Relaxed crystal structures

GeSi9 (I-4), relaxed in r2SCAN:
{"group": "I-4", "cell": {"a": 12.209, "c": 10.919}, "sites": [["Si", "2a", 0, 0, 0], ["Si", "2b", 0, 0, 0.5], ["Si", "2c", 0, 0.5, 0.25], ["Si", "2d", 0, 0.5, 0.75], ["Si", "8g", 0.3023, 0.0997, -0.002], ["Si", "8g", 0.2, 0.3991, -0.001], ["Si", "8g", 0.2011, 0.8973, 0.2528], ["Si", "8g", 0.0987, 0.2018, 0.252], ["Ge", "8g", 0.1512, 0.0496, 0.1263], ["Si", "8g", 0.4504, 0.1494, 0.1243], ["Si", "8g", 0.7506, 0.2509, 0.1253], ["Si", "8g", 0.0507, 0.3506, 0.1256], ["Si", "8g", 0.3494, 0.4495, 0.1235]]}

Ge2Si (P42/ncm), relaxed in r2SCAN:
{"group": "P4_2/ncm", "origin": 1, "cell": {"a": 5.324, "c": 9.558}, "sites": [["Si", "4b", 0, 0, 0], ["Ge", "8i", 0.166, 0.666, 0.3602]]}

GeSi9 (P-4), relaxed in r2SCAN:
{"group": "P-4", "cell": {"a": 8.634, "c": 10.919}, "sites": [["Si", "1a", 0, 0, 0], ["Si", "1b", 0, 0, 0.5], ["Si", "4h", 0.4038, 0.2013, -0.0021], ["Si", "4h", 0.3991, 0.2005, 0.499], ["Si", "2f", 0.5, 0.5, 0.2505], ["Si", "4h", 0.3018, 0.897, 0.2518], ["Si", "4h", 0.0984, 0.3025, 0.2526], ["Ge", "4h", 0.2018, 0.1009, 0.1259], ["Si", "4h", 0.6, 0.3014, 0.1254], ["Si", "2g", 0, 0.5, 0.1262], ["Si", "4h", 0.2002, 0.1009, 0.6239], ["Si", "4h", 0.5985, 0.2996, 0.6244], ["Si", "2g", 0, 0.5, 0.6244]]}

Ge2Si (Imma), relaxed in r2SCAN:
{"group": "Imma", "cell": {"a": 11.861, "b": 3.951, "c": 5.59}, "sites": [["Si", "4e", 0, 0.25, 0.1182], ["Ge", "8i", 0.3362, 0.25, 0.1287]]}

Ge2Si (Cmcm), relaxed in r2SCAN:
{"group": "Cmcm", "cell": {"a": 11.811, "b": 6.816, "c": 6.509}, "sites": [["Si", "8f", 0, 0.3402, 0.0676], ["Ge", "16h", 0.3368, 0.3298, 0.0606]]}
